Relaxed structures from a DFT study of B at the Σ9 (114)[1-10] symmetric tilt grain boundary in bcc Mo

They can include metastable forms and reference structures, such as a clean host or a free molecule. Learned potentials proposed many of the starting structures, and made any amorphous part.

A bicrystal and its third vector (BMo144), relaxed in r2SCAN:
145
Lattice="8.9117 0 0 0 9.4523 0.0097 -0.0001 0.0281 27.3469" pbc="T T T"
Mo 1.115 3.691 0.081
Mo 5.568 3.691 0.081
Mo 3.341 8.421 0.082
Mo 7.797 8.421 0.081
Mo 1.112 1.062 0.294
Mo 5.571 1.062 0.294
Mo 3.341 5.788 0.292
Mo 7.797 5.79 0.311
Mo 3.341 3.183 1.463
Mo 7.797 3.186 1.461
Mo 1.114 7.912 1.464
Mo 5.569 7.912 1.464
Mo 3.341 0.62 2.089
Mo 7.797 0.619 2.09
Mo 1.115 5.346 2.087
Mo 5.568 5.346 2.087
Mo 1.114 2.658 2.863
Mo 5.569 2.658 2.863
Mo 3.341 7.386 2.862
Mo 7.797 7.385 2.858
Mo 1.113 0.059 3.557
Mo 5.57 0.059 3.557
Mo 3.341 4.785 3.557
Mo 7.797 4.785 3.556
Mo 3.341 2.128 4.349
Mo 7.797 2.13 4.347
Mo 1.114 6.856 4.348
Mo 5.569 6.856 4.348
Mo 1.114 4.254 5.048
Mo 5.569 4.254 5.048
Mo 3.341 8.979 5.052
Mo 7.797 8.979 5.052
Mo 1.113 1.624 5.817
Mo 5.57 1.624 5.817
Mo 3.341 6.352 5.813
Mo 7.797 6.35 5.809
Mo 3.341 3.737 6.529
Mo 7.797 3.736 6.525
Mo 1.114 8.462 6.532
Mo 5.569 8.462 6.532
Mo 3.341 1.091 7.327
Mo 7.797 1.092 7.318
Mo 1.114 5.821 7.319
Mo 5.569 5.821 7.319
Mo 1.114 3.206 8.027
Mo 5.569 3.206 8.027
Mo 3.342 7.932 8.036
Mo 7.797 7.937 8.038
Mo 1.116 0.579 8.79
Mo 5.567 0.579 8.79
Mo 3.341 5.311 8.779
Mo 7.797 5.315 8.769
Mo 3.342 2.7 9.507
Mo 7.797 2.686 9.491
Mo 1.118 7.424 9.513
Mo 5.565 7.424 9.513
Mo 3.341 0.038 10.298
Mo 7.797 0.022 10.279
Mo 1.12 4.771 10.278
Mo 5.563 4.771 10.278
Mo 1.114 2.161 10.993
Mo 5.569 2.161 10.993
Mo 3.341 6.892 11.013
Mo 7.797 6.904 11.005
Mo 7.797 4.226 11.638
Mo 3.341 4.204 11.699
Mo 1.111 8.92 11.731
Mo 5.571 8.92 11.731
Mo 3.342 1.654 12.399
Mo 7.797 1.655 12.405
Mo 1.111 6.365 12.405
Mo 5.572 6.365 12.405
Mo 1.152 1.004 13.762
Mo 5.531 1.005 13.762
B 7.797 3.468 13.773
Mo 3.341 5.748 13.766
Mo 7.797 5.744 13.766
Mo 1.122 3.637 13.944
Mo 5.561 3.638 13.945
Mo 3.342 8.389 13.868
Mo 7.797 8.423 13.926
Mo 7.797 1.616 15.131
Mo 1.114 6.318 15.144
Mo 5.569 6.318 15.144
Mo 3.341 1.591 15.159
Mo 3.341 4.16 15.822
Mo 1.106 8.881 15.792
Mo 5.577 8.881 15.792
Mo 7.797 4.195 15.907
Mo 3.341 6.851 16.541
Mo 1.113 2.117 16.554
Mo 5.57 2.117 16.553
Mo 7.797 6.856 16.551
Mo 3.341 9.443 17.247
Mo 1.127 4.725 17.268
Mo 5.556 4.725 17.268
Mo 7.797 9.43 17.26
Mo 3.341 2.644 18.045
Mo 1.117 7.373 18.04
Mo 5.566 7.373 18.04
Mo 7.797 2.635 18.054
Mo 1.115 0.523 18.75
Mo 5.568 0.523 18.75
Mo 3.341 5.256 18.761
Mo 7.797 5.26 18.772
Mo 1.113 3.149 19.518
Mo 5.569 3.149 19.518
Mo 3.341 7.877 19.512
Mo 7.797 7.882 19.513
Mo 3.341 1.038 20.223
Mo 7.797 1.039 20.232
Mo 1.115 5.77 20.231
Mo 5.568 5.77 20.231
Mo 3.341 3.684 21.023
Mo 7.797 3.684 21.025
Mo 1.114 8.409 21.022
Mo 5.569 8.409 21.022
Mo 1.113 1.572 21.73
Mo 5.57 1.572 21.73
Mo 3.341 6.3 21.734
Mo 7.797 6.299 21.737
Mo 1.114 4.196 22.485
Mo 5.568 4.196 22.485
Mo 3.341 8.922 22.484
Mo 7.797 8.923 22.484
Mo 3.341 2.073 23.201
Mo 7.797 2.075 23.204
Mo 1.113 6.802 23.205
Mo 5.569 6.802 23.205
Mo 3.341 4.735 23.988
Mo 7.797 4.736 23.988
Mo 1.113 9.461 23.99
Mo 5.569 9.461 23.99
Mo 1.114 2.611 24.699
Mo 5.569 2.611 24.699
Mo 3.341 7.338 24.701
Mo 7.797 7.335 24.703
Mo 3.341 0.583 25.411
Mo 7.797 0.585 25.412
Mo 1.115 5.309 25.411
Mo 5.568 5.309 25.411
Mo 3.341 3.132 26.084
Mo 7.797 3.137 26.084
Mo 1.113 7.859 26.086
Mo 5.57 7.859 26.086

A bicrystal and its third vector (Mo144), relaxed in r2SCAN:
144
Lattice="8.9117 0 0 0 9.4523 0 0 0 27.2842" pbc="T T T"
Mo 1.114 3.696 0.085
Mo 5.57 3.696 0.085
Mo 3.342 8.422 0.085
Mo 7.798 8.422 0.085
Mo 1.114 1.066 0.279
Mo 5.57 1.066 0.279
Mo 3.342 5.792 0.279
Mo 7.798 5.792 0.279
Mo 3.342 3.179 1.465
Mo 7.798 3.179 1.465
Mo 1.114 7.906 1.465
Mo 5.57 7.906 1.465
Mo 3.342 0.617 2.09
Mo 7.798 0.617 2.09
Mo 1.114 5.343 2.09
Mo 5.57 5.343 2.09
Mo 1.114 2.655 2.863
Mo 5.57 2.655 2.863
Mo 3.342 7.381 2.863
Mo 7.798 7.381 2.863
Mo 1.114 0.056 3.555
Mo 5.57 0.056 3.555
Mo 3.342 4.782 3.555
Mo 7.798 4.782 3.555
Mo 3.342 2.126 4.349
Mo 7.798 2.126 4.349
Mo 1.114 6.852 4.349
Mo 5.57 6.852 4.349
Mo 1.114 4.25 5.05
Mo 5.57 4.25 5.05
Mo 3.342 8.976 5.05
Mo 7.798 8.976 5.05
Mo 1.114 1.621 5.816
Mo 5.57 1.621 5.816
Mo 3.342 6.347 5.816
Mo 7.798 6.347 5.816
Mo 3.342 3.733 6.528
Mo 7.798 3.733 6.528
Mo 1.114 8.46 6.528
Mo 5.57 8.46 6.528
Mo 3.342 1.088 7.323
Mo 7.798 1.088 7.323
Mo 1.114 5.815 7.323
Mo 5.57 5.815 7.323
Mo 1.114 3.202 8.03
Mo 5.57 3.202 8.03
Mo 3.342 7.928 8.03
Mo 7.798 7.928 8.03
Mo 1.114 0.578 8.786
Mo 5.57 0.578 8.786
Mo 3.342 5.304 8.786
Mo 7.798 5.304 8.786
Mo 3.342 2.698 9.502
Mo 7.798 2.698 9.502
Mo 1.114 7.424 9.502
Mo 5.57 7.424 9.502
Mo 3.342 0.037 10.288
Mo 7.798 0.037 10.288
Mo 1.114 4.763 10.288
Mo 5.57 4.763 10.288
Mo 1.114 2.162 10.997
Mo 5.57 2.162 10.997
Mo 3.342 6.888 10.997
Mo 7.798 6.888 10.997
Mo 3.342 4.19 11.715
Mo 7.798 4.19 11.715
Mo 1.114 8.916 11.715
Mo 5.57 8.916 11.715
Mo 3.342 1.64 12.383
Mo 7.798 1.64 12.383
Mo 1.114 6.366 12.383
Mo 5.57 6.366 12.383
Mo 1.114 1.031 13.727
Mo 5.57 1.031 13.727
Mo 3.342 5.757 13.727
Mo 7.798 5.757 13.727
Mo 1.114 3.66 13.921
Mo 5.57 3.66 13.921
Mo 3.342 8.386 13.921
Mo 7.798 8.386 13.921
Mo 3.342 1.547 15.107
Mo 7.798 1.547 15.107
Mo 1.114 6.273 15.107
Mo 5.57 6.273 15.107
Mo 3.342 4.109 15.732
Mo 7.798 4.109 15.732
Mo 1.114 8.835 15.732
Mo 5.57 8.835 15.732
Mo 1.114 2.071 16.505
Mo 5.57 2.071 16.505
Mo 3.342 6.798 16.505
Mo 7.798 6.798 16.505
Mo 1.114 4.67 17.197
Mo 5.57 4.67 17.197
Mo 3.342 9.397 17.197
Mo 7.798 9.397 17.197
Mo 3.342 2.6 17.991
Mo 7.798 2.6 17.991
Mo 1.114 7.327 17.991
Mo 5.57 7.327 17.991
Mo 1.114 0.476 18.692
Mo 5.57 0.476 18.692
Mo 3.342 5.203 18.692
Mo 7.798 5.203 18.692
Mo 1.114 3.105 19.458
Mo 5.57 3.105 19.458
Mo 3.342 7.831 19.458
Mo 7.798 7.831 19.458
Mo 3.342 0.993 20.17
Mo 7.798 0.993 20.17
Mo 1.114 5.719 20.17
Mo 5.57 5.719 20.17
Mo 3.342 3.638 20.965
Mo 7.798 3.638 20.965
Mo 1.114 8.364 20.965
Mo 5.57 8.364 20.965
Mo 1.114 1.524 21.672
Mo 5.57 1.524 21.672
Mo 3.342 6.25 21.672
Mo 7.798 6.25 21.672
Mo 1.114 4.149 22.428
Mo 5.57 4.149 22.428
Mo 3.342 8.875 22.428
Mo 7.798 8.875 22.428
Mo 3.342 2.028 23.144
Mo 7.798 2.028 23.144
Mo 1.114 6.754 23.144
Mo 5.57 6.754 23.144
Mo 3.342 4.689 23.931
Mo 7.798 4.689 23.931
Mo 1.114 9.416 23.931
Mo 5.57 9.416 23.931
Mo 1.114 2.564 24.639
Mo 5.57 2.564 24.639
Mo 3.342 7.29 24.639
Mo 7.798 7.29 24.639
Mo 3.342 0.536 25.357
Mo 7.798 0.536 25.357
Mo 1.114 5.263 25.357
Mo 5.57 5.263 25.357
Mo 3.342 3.086 26.025
Mo 7.798 3.086 26.025
Mo 1.114 7.813 26.025
Mo 5.57 7.813 26.025

A bicrystal and its third vector (Mo72), relaxed in r2SCAN:
72
Lattice="6.6838 -4.7262 0 2.2279 4.7262 0 0 0 27.2747" pbc="T T T"
Mo 3.341 -1.029 0.087
Mo 7.797 -1.029 0.087
Mo 1.113 1.067 0.267
Mo 5.569 1.067 0.267
Mo 5.57 -1.548 1.464
Mo 3.342 3.179 1.464
Mo 3.341 0.617 2.089
Mo 7.797 0.617 2.089
Mo 3.342 -2.073 2.861
Mo 7.797 -2.073 2.861
Mo 1.113 0.055 3.553
Mo 5.569 0.055 3.553
Mo 5.57 -2.604 4.348
Mo 3.342 2.123 4.348
Mo 3.341 -0.48 5.048
Mo 7.797 -0.48 5.048
Mo 1.114 1.617 5.814
Mo 5.57 1.617 5.814
Mo 5.569 -0.996 6.524
Mo 3.341 3.73 6.524
Mo 5.569 -3.643 7.322
Mo 3.342 1.084 7.322
Mo 3.341 -1.528 8.028
Mo 7.797 -1.528 8.028
Mo 1.114 0.572 8.785
Mo 5.57 0.572 8.785
Mo 5.57 -2.033 9.499
Mo 3.342 2.694 9.499
Mo 3.342 0.03 10.288
Mo 7.798 0.03 10.288
Mo 1.114 2.157 10.993
Mo 5.57 2.157 10.993
Mo 1.115 -0.541 11.716
Mo 5.571 -0.541 11.716
Mo 5.57 -3.091 12.379
Mo 3.342 1.635 12.379
Mo 1.115 1.029 13.724
Mo 5.571 1.029 13.724
Mo 3.343 -1.067 13.904
Mo 7.798 -1.067 13.904
Mo 5.57 -3.179 15.102
Mo 3.342 1.548 15.102
Mo 1.115 -0.617 15.726
Mo 5.571 -0.617 15.726
Mo 1.114 2.073 16.499
Mo 5.57 2.073 16.499
Mo 3.343 -0.055 17.191
Mo 7.799 -0.055 17.191
Mo 5.57 -2.123 17.985
Mo 3.342 2.604 17.985
Mo 1.115 0.48 18.685
Mo 5.57 0.48 18.685
Mo 3.342 -1.617 19.452
Mo 7.798 -1.617 19.452
Mo 5.57 -3.73 20.162
Mo 3.342 0.996 20.162
Mo 5.57 -1.084 20.96
Mo 3.342 3.643 20.96
Mo 1.114 1.528 21.665
Mo 5.57 1.528 21.665
Mo 3.341 -0.572 22.423
Mo 7.797 -0.572 22.423
Mo 5.57 -2.694 23.136
Mo 3.342 2.033 23.136
Mo 1.114 -0.03 23.925
Mo 5.569 -0.03 23.925
Mo 3.342 -2.157 24.631
Mo 7.797 -2.157 24.631
Mo 3.341 0.541 25.353
Mo 7.797 0.541 25.353
Mo 5.57 -1.635 26.016
Mo 3.342 3.091 26.016

A bicrystal and its third vector (Mo36), relaxed in r2SCAN:
{"group": "Cmc2_1", "cell": {"a": 4.456, "b": 9.452, "c": 27.264}, "sites": [["Mo", "4a", 0, 0.0217, 0.903], ["Mo", "4a", 0, 0.0312, 0.1049], ["Mo", "4a", 0, 0.0784, 0.7132], ["Mo", "4a", 0, 0.0887, 0.2943], ["Mo", "4a", 0, 0.1371, 0.5097], ["Mo", "4a", 0, 0.141, 0.0032], ["Mo", "4a", 0, 0.1893, 0.8221], ["Mo", "4a", 0, 0.1999, 0.1851], ["Mo", "4a", 0, 0.2437, 0.6302], ["Mo", "4a", 0, 0.2535, 0.3772], ["Mo", "4a", 0, 0.3073, 0.9296], ["Mo", "4a", 0, 0.3159, 0.0765], ["Mo", "4a", 0, 0.3549, 0.7392], ["Mo", "4a", 0, 0.3649, 0.2685], ["Mo", "4a", 0, 0.4132, 0.5537], ["Mo", "4a", 0, 0.423, 0.4538], ["Mo", "4a", 0, 0.4647, 0.8482], ["Mo", "4a", 0, 0.4751, 0.1595]]}
